Relaxed structures from a DFT study of the (103) twin boundary in C54 TiSi2

They can include metastable forms and reference structures, such as a clean host or a free molecule. Learned potentials proposed many of the starting structures, and made any amorphous part.

One form of the boundary (80 Si and 40 Ti atoms), relaxed in r2SCAN:
120
Lattice="8.228 0 0 0 8.339 0 0 0 24.5762" pbc="T T T"
Si 2.368 2.085 0.62
Ti 5.149 2.085 0.62
Si 7.918 2.085 0.62
Si 0.31 6.254 0.62
Ti 3.079 6.254 0.62
Si 5.86 6.254 0.62
Ti 1.029 0.031 1.839
Si 3.808 0.034 1.83
Si 6.475 0.021 1.847
Si 1.753 4.191 1.847
Si 4.42 4.203 1.83
Ti 7.199 4.201 1.839
Si 5.869 2.145 3.041
Si 2.359 6.314 3.041
Ti 3.088 2.141 3.078
Si 0.31 2.156 3.065
Ti 5.14 6.31 3.078
Si 7.918 6.325 3.065
Si 1.755 0.097 4.293
Si 4.41 0.08 4.28
Ti 7.192 0.098 4.31
Si 3.818 4.25 4.28
Ti 1.036 4.268 4.31
Si 6.473 4.267 4.293
Ti 5.143 2.206 5.432
Ti 3.085 6.376 5.432
Si 2.288 2.246 5.529
Si 7.917 2.247 5.517
Si 0.311 6.417 5.517
Si 5.94 6.416 5.529
Ti 1.014 0.223 6.764
Si 3.756 0.244 6.764
Si 6.51 0.346 6.764
Si 4.472 4.414 6.764
Ti 7.214 4.392 6.764
Si 1.718 4.515 6.764
Si 2.288 2.246 7.998
Si 7.917 2.247 8.011
Si 0.311 6.417 8.011
Si 5.94 6.416 7.998
Ti 5.143 2.206 8.096
Ti 3.085 6.376 8.096
Si 1.755 0.097 9.234
Si 4.41 0.08 9.247
Ti 7.192 0.098 9.218
Si 3.818 4.25 9.247
Ti 1.036 4.268 9.218
Si 6.473 4.267 9.234
Ti 3.088 2.141 10.45
Ti 5.14 6.31 10.45
Si 5.869 2.145 10.486
Si 0.31 2.156 10.463
Si 2.359 6.314 10.486
Si 7.918 6.325 10.463
Ti 1.029 0.031 11.688
Si 3.808 0.034 11.697
Si 6.475 0.021 11.68
Si 1.753 4.191 11.68
Si 4.42 4.203 11.697
Ti 7.199 4.201 11.688
Si 2.368 2.085 12.908
Ti 5.149 2.085 12.908
Si 7.918 2.085 12.908
Si 0.31 6.254 12.908
Ti 3.079 6.254 12.908
Si 5.86 6.254 12.908
Ti 1.029 4.138 14.127
Si 3.808 4.136 14.118
Si 6.475 4.148 14.135
Si 1.753 8.318 14.135
Si 4.42 8.305 14.118
Ti 7.199 8.308 14.127
Si 5.869 2.025 15.329
Si 2.359 6.194 15.329
Si 0.31 2.014 15.353
Ti 3.088 2.029 15.366
Ti 5.14 6.198 15.366
Si 7.918 6.183 15.353
Si 1.755 4.072 16.581
Si 4.41 4.089 16.568
Ti 7.192 4.071 16.598
Ti 1.036 8.24 16.598
Si 6.473 8.242 16.581
Si 3.818 8.259 16.568
Ti 5.143 1.963 17.72
Ti 3.085 6.133 17.72
Si 2.288 1.923 17.817
Si 7.917 1.922 17.805
Si 0.311 6.092 17.805
Si 5.94 6.093 17.817
Si 6.51 3.824 19.052
Ti 1.014 3.947 19.052
Si 3.756 3.925 19.052
Si 1.718 7.993 19.052
Si 4.472 8.095 19.052
Ti 7.214 8.116 19.052
Si 2.288 1.923 20.286
Si 7.917 1.922 20.299
Si 0.311 6.092 20.299
Si 5.94 6.093 20.286
Ti 5.143 1.963 20.384
Ti 3.085 6.133 20.384
Si 1.755 4.072 21.522
Si 4.41 4.089 21.535
Ti 7.192 4.071 21.506
Ti 1.036 8.24 21.506
Si 6.473 8.242 21.522
Si 3.818 8.259 21.535
Ti 3.088 2.029 22.738
Ti 5.14 6.198 22.738
Si 0.31 2.014 22.751
Si 5.869 2.025 22.774
Si 2.359 6.194 22.774
Si 7.918 6.183 22.751
Ti 1.029 4.138 23.976
Si 3.808 4.136 23.986
Si 6.475 4.148 23.968
Si 1.753 8.318 23.968
Si 4.42 8.305 23.986
Ti 7.199 8.308 23.976

One form of the boundary (80 Si and 40 Ti atoms), relaxed in r2SCAN:
120
Lattice="8.228 0 0 0 8.339 0 0 0 24.5991" pbc="T T T"
Si 2.364 2.105 0.56
Si 7.931 2.119 0.635
Si 0.308 6.291 0.619
Ti 3.077 6.279 0.596
Ti 5.144 2.112 0.675
Si 5.868 6.29 0.663
Si 3.812 0.022 1.838
Ti 1.047 0.069 1.841
Si 1.776 4.242 1.828
Si 4.429 4.266 1.801
Si 6.495 0.048 1.883
Ti 7.222 4.239 1.869
Ti 3.079 2.163 2.934
Si 0.346 2.194 3.071
Si 5.978 2.198 3.086
Si 2.361 6.389 3.057
Si 7.967 6.383 3.087
Ti 5.135 6.349 3.155
Si 3.753 4.279 4.171
Si 1.77 0.243 4.312
Si 4.411 0.221 4.299
Ti 7.25 0.172 4.346
Ti 1.071 4.327 4.292
Si 6.59 4.398 4.299
Si 5.913 2.288 5.522
Si 0.366 6.415 5.526
Ti 3.119 6.371 5.474
Si 0.366 2.246 5.579
Ti 3.119 2.201 5.631
Si 5.913 6.457 5.584
Ti 1.071 0.158 6.814
Si 6.59 0.228 6.806
Ti 7.25 4.342 6.759
Si 1.77 4.413 6.793
Si 4.411 4.391 6.806
Si 3.753 0.11 6.934
Si 2.361 2.219 8.049
Ti 5.135 2.18 7.951
Si 7.967 2.214 8.019
Si 0.346 6.363 8.034
Si 5.978 6.368 8.02
Ti 3.079 6.333 8.171
Ti 7.222 0.07 9.236
Si 6.495 4.217 9.223
Si 1.776 0.072 9.278
Si 4.429 0.097 9.305
Ti 1.047 4.239 9.264
Si 3.812 4.191 9.267
Si 5.868 2.121 10.442
Ti 5.144 6.282 10.43
Si 0.308 2.121 10.486
Ti 3.077 2.11 10.509
Si 2.364 6.275 10.545
Si 7.931 6.289 10.47
Ti 1.03 0.004 11.719
Si 6.476 0.012 11.68
Si 1.752 4.157 11.725
Si 4.424 4.173 11.686
Ti 7.198 4.166 11.686
Si 3.804 8.335 11.719
Si 7.92 2.048 12.919
Ti 5.151 2.06 12.896
Si 0.297 6.219 12.935
Si 5.864 6.233 12.86
Si 2.36 2.049 12.963
Ti 3.084 6.227 12.975
Si 3.799 4.073 14.1
Si 6.452 4.097 14.127
Si 4.416 8.317 14.138
Ti 7.181 8.27 14.141
Ti 1.006 4.1 14.169
Si 1.733 8.291 14.182
Ti 5.149 6.176 15.234
Si 0.261 1.956 15.386
Si 5.867 1.95 15.356
Si 2.25 6.141 15.385
Si 7.882 6.145 15.371
Ti 3.093 1.989 15.454
Si 4.475 4.06 16.471
Si 1.638 3.941 16.599
Ti 7.157 4.012 16.591
Si 3.817 8.118 16.599
Si 6.458 8.096 16.612
Ti 0.978 8.167 16.646
Si 7.862 1.924 17.826
Ti 5.109 1.968 17.774
Si 2.315 6.051 17.821
Si 2.315 1.882 17.883
Ti 5.109 6.138 17.931
Si 7.862 6.093 17.879
Si 3.817 3.948 19.106
Si 6.458 3.926 19.093
Ti 0.978 3.997 19.059
Si 1.638 8.111 19.106
Ti 7.157 8.181 19.113
Si 4.475 8.229 19.234
Si 2.25 1.971 20.319
Si 7.882 1.976 20.334
Si 0.261 6.125 20.318
Si 5.867 6.12 20.348
Ti 3.093 6.159 20.25
Ti 5.149 2.006 20.471
Si 1.733 4.122 21.522
Ti 1.006 8.269 21.536
Si 4.416 4.148 21.567
Ti 7.181 4.1 21.564
Si 3.799 8.242 21.604
Si 6.452 8.267 21.577
Ti 3.084 2.057 22.73
Si 2.36 6.218 22.742
Si 0.297 2.05 22.77
Si 5.864 2.064 22.845
Ti 5.151 6.229 22.809
Si 7.92 6.218 22.786
Si 4.424 0.004 24.019
Ti 1.03 4.173 23.986
Si 3.804 4.166 23.985
Si 6.476 4.182 24.024
Si 1.752 8.327 23.98
Ti 7.198 8.335 24.018

One form of the boundary (80 Si and 40 Ti atoms), relaxed in r2SCAN:
120
Lattice="8.228 0 0 0 8.339 0 0 0 24.5142" pbc="T T T"
Ti 2.05 0.034 0.594
Si 4.816 0.04 0.606
Si 7.478 0.037 0.614
Si 2.76 4.208 0.598
Si 5.436 4.219 0.616
Ti 8.212 4.211 0.626
Si 1.321 2.146 1.814
Ti 4.093 2.15 1.823
Si 0.706 6.347 1.839
Si 3.357 6.332 1.844
Ti 6.148 6.327 1.836
Si 6.874 2.152 1.86
Si 2.732 0.089 3.049
Ti 2.038 4.271 3.027
Si 4.795 4.286 3.033
Si 7.475 4.286 3.028
Si 5.427 0.094 3.085
Ti 8.17 0.097 3.111
Si 0.746 2.23 4.255
Si 3.364 2.239 4.254
Ti 6.169 2.23 4.327
Ti 4.034 6.381 4.311
Si 6.921 6.399 4.293
Si 1.32 6.459 4.335
Si 5.452 4.433 5.445
Ti 8.21 4.351 5.411
Si 4.718 0.212 5.475
Ti 2.061 0.326 5.55
Si 2.827 4.287 5.487
Si 7.608 0.336 5.587
Ti 4.127 2.326 6.731
Si 1.41 2.579 6.686
Si 6.799 2.558 6.822
Ti 2.062 6.326 6.849
Si 4.726 6.465 6.764
Si 7.593 6.393 6.865
Si 0.729 0.052 7.837
Ti 6.185 0.118 7.818
Si 3.41 0.09 7.893
Si 5.426 4.286 7.99
Ti 0.038 4.258 8.124
Si 2.798 4.266 8.053
Ti 2.044 2.131 9.176
Si 4.843 2.148 9.202
Si 7.502 2.118 9.204
Ti 4.123 6.315 9.202
Si 6.918 6.354 9.237
Si 1.343 6.338 9.262
Ti 0.057 0.033 10.384
Si 2.822 0.016 10.394
Si 5.477 0.031 10.368
Ti 6.194 4.19 10.421
Si 0.762 4.191 10.489
Si 3.418 4.187 10.451
Si 1.367 2.064 11.648
Ti 4.138 2.06 11.649
Si 4.864 6.247 11.639
Si 6.919 2.069 11.653
Ti 2.091 6.249 11.679
Si 7.549 6.268 11.664
Ti 0.016 4.128 12.883
Si 2.792 4.12 12.873
Si 5.468 4.131 12.855
Si 0.75 8.302 12.872
Si 3.412 8.299 12.863
Ti 6.178 8.305 12.851
Ti 2.08 2.012 14.093
Si 4.871 2.007 14.102
Si 7.522 1.992 14.096
Si 1.354 6.187 14.117
Ti 4.135 6.189 14.08
Si 6.907 6.193 14.071
Si 0.753 4.053 15.285
Si 3.433 4.053 15.29
Ti 6.19 4.068 15.284
Si 2.801 8.245 15.342
Si 5.496 8.25 15.306
Ti 0.058 8.242 15.368
Si 4.864 6.1 16.511
Si 7.482 6.109 16.512
Si 1.307 1.94 16.55
Si 6.908 1.88 16.592
Ti 4.194 1.958 16.568
Ti 2.059 6.109 16.584
Si 2.776 3.906 17.702
Ti 0.018 3.988 17.668
Si 5.401 4.052 17.744
Si 3.51 8.127 17.732
Si 0.62 8.003 17.844
Ti 6.167 8.013 17.807
Si 6.818 5.76 18.943
Si 3.502 1.874 19.021
Ti 4.101 6.013 18.988
Si 0.635 1.946 19.122
Ti 6.166 2.013 19.106
Si 1.429 5.781 19.079
Ti 2.043 8.221 20.075
Si 7.499 8.287 20.094
Si 2.802 4.053 20.248
Si 4.817 8.249 20.15
Si 5.43 4.073 20.31
Ti 8.19 4.08 20.381
Ti 6.184 6.208 21.433
Si 1.31 1.985 21.494
Ti 4.105 2.024 21.459
Si 6.885 2.001 21.52
Si 0.726 6.221 21.461
Si 3.385 6.191 21.459
Si 2.751 8.308 22.625
Ti 8.171 8.306 22.641
Ti 2.034 4.149 22.678
Si 7.466 4.148 22.746
Si 4.81 4.152 22.709
Si 5.406 8.323 22.651
Si 0.679 2.071 23.921
Si 3.364 2.092 23.896
Ti 6.137 2.09 23.936
Si 1.309 6.27 23.91
Ti 4.09 6.279 23.906
Si 6.861 6.275 23.905

The cleaved cell (80 Si and 40 Ti atoms), relaxed in r2SCAN:
120
Lattice="8.228 0 0 0 8.339 0 0 0 37.5762" pbc="T T F"
Si 6.892 1.251 6.855
Si 1.162 5.528 6.891
Ti 7.359 3.998 7.094
Si 3.741 0.318 7.158
Ti 0.901 8.251 7.21
Si 5.309 5.267 7.903
Si 2.461 1.996 8.292
Ti 5.08 2.334 8.269
Si 7.727 6.291 8.318
Ti 3.079 6.417 8.28
Si 0.122 2.165 8.38
Si 4.528 0.088 9.447
Ti 1.05 4.294 9.41
Ti 7.24 0.15 9.503
Si 3.741 4.28 9.542
Si 1.739 0.043 9.571
Si 6.621 4.139 9.571
Ti 5.208 6.296 10.636
Si 5.861 2.137 10.72
Si 2.381 6.312 10.718
Si 7.975 6.294 10.744
Ti 3.102 2.118 10.751
Si 0.31 2.153 10.796
Si 3.812 0.002 11.931
Si 6.487 0.011 11.939
Si 1.749 4.197 11.924
Si 4.447 4.222 11.938
Ti 1.021 0.007 11.99
Ti 7.207 4.182 11.985
Si 5.851 6.244 13.149
Si 2.365 2.075 13.176
Ti 5.142 2.078 13.152
Si 7.915 2.076 13.212
Si 0.306 6.237 13.202
Ti 3.073 6.243 13.157
Ti 1.034 4.123 14.402
Si 3.807 4.129 14.375
Si 6.465 4.14 14.41
Si 1.76 8.303 14.412
Si 4.416 8.292 14.37
Ti 7.194 8.29 14.397
Si 0.309 2.001 15.637
Ti 3.084 2.021 15.631
Si 5.862 2.011 15.586
Si 2.363 6.182 15.592
Ti 5.146 6.19 15.625
Si 7.917 6.169 15.632
Si 4.404 4.081 16.83
Si 3.824 8.246 16.826
Si 6.471 8.23 16.85
Si 1.752 4.062 16.854
Ti 7.183 4.056 16.868
Ti 1.039 8.226 16.869
Ti 5.14 1.955 17.984
Ti 3.086 6.124 17.983
Si 2.29 1.912 18.089
Si 7.914 1.909 18.077
Si 0.311 6.078 18.076
Si 5.933 6.085 18.089
Si 6.505 3.816 19.322
Ti 1.012 3.935 19.323
Si 3.757 3.915 19.319
Si 1.72 7.981 19.32
Si 4.471 8.079 19.316
Ti 7.214 8.104 19.325
Si 2.287 1.909 20.553
Si 7.917 1.908 20.57
Si 0.311 6.077 20.57
Ti 3.086 6.118 20.649
Si 5.941 6.079 20.56
Ti 5.144 1.948 20.652
Si 1.757 4.057 21.792
Si 4.409 4.078 21.806
Ti 7.19 4.055 21.775
Ti 1.041 8.224 21.773
Si 3.821 8.24 21.801
Si 6.476 8.228 21.797
Si 0.315 1.998 23.017
Ti 3.092 2.015 23.001
Si 5.872 2.012 23.047
Si 2.366 6.175 23.041
Ti 5.147 6.185 23.02
Si 7.916 6.166 23.023
Ti 1.03 4.127 24.242
Si 6.468 4.142 24.239
Si 1.755 8.298 24.233
Si 4.423 8.293 24.247
Ti 7.196 8.288 24.25
Si 3.824 4.121 24.266
Si 2.368 2.064 25.437
Si 7.908 2.073 25.448
Ti 5.144 2.069 25.481
Si 0.31 6.245 25.457
Ti 3.078 6.234 25.465
Si 5.841 6.237 25.508
Ti 1.054 0.02 26.686
Si 6.487 0.03 26.707
Si 1.759 4.2 26.684
Si 4.435 4.204 26.733
Ti 7.186 4.182 26.667
Si 3.835 8.332 26.667
Si 0.339 2.146 27.86
Ti 3.081 2.111 27.858
Si 5.866 2.17 27.929
Si 2.373 6.307 27.899
Si 7.889 6.3 27.894
Ti 5.173 6.287 28.049
Si 4.226 0.128 29.079
Ti 7.204 0.098 29.129
Ti 1.082 4.262 29.128
Si 6.75 4.145 29.211
Si 3.635 4.16 29.18
Si 1.692 0.171 29.283
Si 8.043 2.278 30.217
Si 0.431 6.532 30.152
Ti 5.166 2.146 30.331
Ti 3.097 6.401 30.29
Si 2.411 2.239 30.426
Si 5.204 4.928 30.721
Si 5.513 7.404 30.664

The cleaved cell (80 Si and 40 Ti atoms), relaxed in r2SCAN:
120
Lattice="8.228 0 0 0 8.339 0 0 0 37.5762" pbc="T T F"
Si 6.699 0.928 6.433
Ti 0.834 0.152 6.697
Si 3.539 0.457 6.726
Si 5.174 5.146 7.425
Ti 5.065 2.315 7.729
Si 2.196 2.177 7.789
Si 7.938 2.338 7.808
Ti 3.014 6.432 7.796
Si 0.335 6.359 7.854
Si 4.501 0.099 8.937
Si 6.747 4.287 8.864
Si 1.736 0.099 9.039
Ti 7.243 0.107 8.965
Ti 1.096 4.247 8.997
Si 3.679 4.267 9.018
Ti 5.173 6.303 10.115
Si 0.297 2.139 10.237
Ti 3.109 2.137 10.221
Si 5.888 2.229 10.154
Si 2.386 6.341 10.22
Si 7.897 6.331 10.215
Si 3.833 0.029 11.415
Si 6.482 0.057 11.394
Si 1.764 4.212 11.442
Si 4.466 4.225 11.39
Ti 7.212 4.202 11.405
Ti 1.029 0.026 11.468
Ti 5.154 2.092 12.622
Ti 3.086 6.268 12.643
Si 5.859 6.267 12.606
Si 2.377 2.087 12.654
Si 7.927 2.103 12.666
Si 0.314 6.246 12.655
Si 3.829 4.147 13.842
Si 4.429 8.314 13.843
Ti 1.048 4.146 13.882
Si 6.486 4.164 13.856
Si 1.76 8.321 13.889
Ti 7.202 8.313 13.86
Si 0.32 2.021 15.097
Ti 3.096 2.042 15.104
Si 5.871 2.04 15.05
Si 2.375 6.199 15.071
Ti 5.155 6.208 15.085
Si 7.927 6.19 15.09
Si 1.764 4.082 16.331
Si 4.417 4.104 16.299
Ti 7.197 4.078 16.331
Ti 1.047 8.249 16.341
Si 3.831 8.262 16.298
Si 6.48 8.253 16.308
Ti 5.15 1.973 17.444
Si 7.925 1.932 17.543
Si 0.32 6.099 17.542
Ti 3.095 6.145 17.464
Si 5.951 6.106 17.54
Si 2.307 1.931 17.568
Si 6.508 3.836 18.781
Si 3.756 3.933 18.79
Ti 1.014 3.955 18.794
Si 1.721 8.005 18.796
Si 4.473 8.102 18.787
Ti 7.215 8.125 18.782
Si 2.277 1.936 20.037
Si 7.909 1.929 20.034
Si 0.304 6.101 20.033
Si 5.922 6.1 20.008
Ti 5.133 1.976 20.112
Ti 3.079 6.142 20.132
Ti 7.182 4.079 21.235
Ti 1.031 8.248 21.246
Si 6.465 8.252 21.246
Si 1.748 4.083 21.268
Si 4.397 4.093 21.279
Si 3.811 8.273 21.277
Si 0.302 2.021 22.486
Ti 3.073 2.038 22.492
Si 5.854 2.029 22.505
Si 2.357 6.209 22.526
Ti 5.132 6.212 22.472
Si 7.908 6.191 22.479
Ti 1.026 4.143 23.716
Si 3.8 4.144 23.733
Si 6.468 4.152 23.687
Si 1.742 8.333 23.72
Si 4.399 8.317 23.734
Ti 7.18 8.315 23.694
Ti 5.143 2.099 24.933
Si 7.914 2.076 24.921
Si 0.302 6.272 24.91
Si 5.852 6.256 24.922
Si 2.369 2.097 24.97
Ti 3.074 6.262 24.954
Si 6.465 0.043 26.134
Ti 7.199 4.195 26.108
Ti 1.017 0.032 26.171
Si 3.763 0.055 26.187
Si 1.746 4.227 26.182
Si 4.395 4.198 26.161
Si 7.932 6.309 27.339
Si 0.332 2.162 27.361
Si 5.842 2.171 27.357
Ti 5.119 6.306 27.356
Si 2.34 6.399 27.422
Ti 3.056 2.134 27.461
Si 6.492 4.269 28.537
Si 4.549 0.097 28.558
Ti 7.133 0.078 28.579
Ti 0.986 4.276 28.611
Si 3.728 4.269 28.639
Si 1.482 0.117 28.712
Si 7.894 2.19 29.722
Ti 5.215 2.263 29.78
Si 6.032 6.346 29.788
Si 0.29 6.507 29.768
Ti 3.163 6.485 29.847
Si 3.055 0.977 30.151
Ti 7.395 4.321 30.879
Si 4.689 4.626 30.85
Si 1.529 5.098 31.143
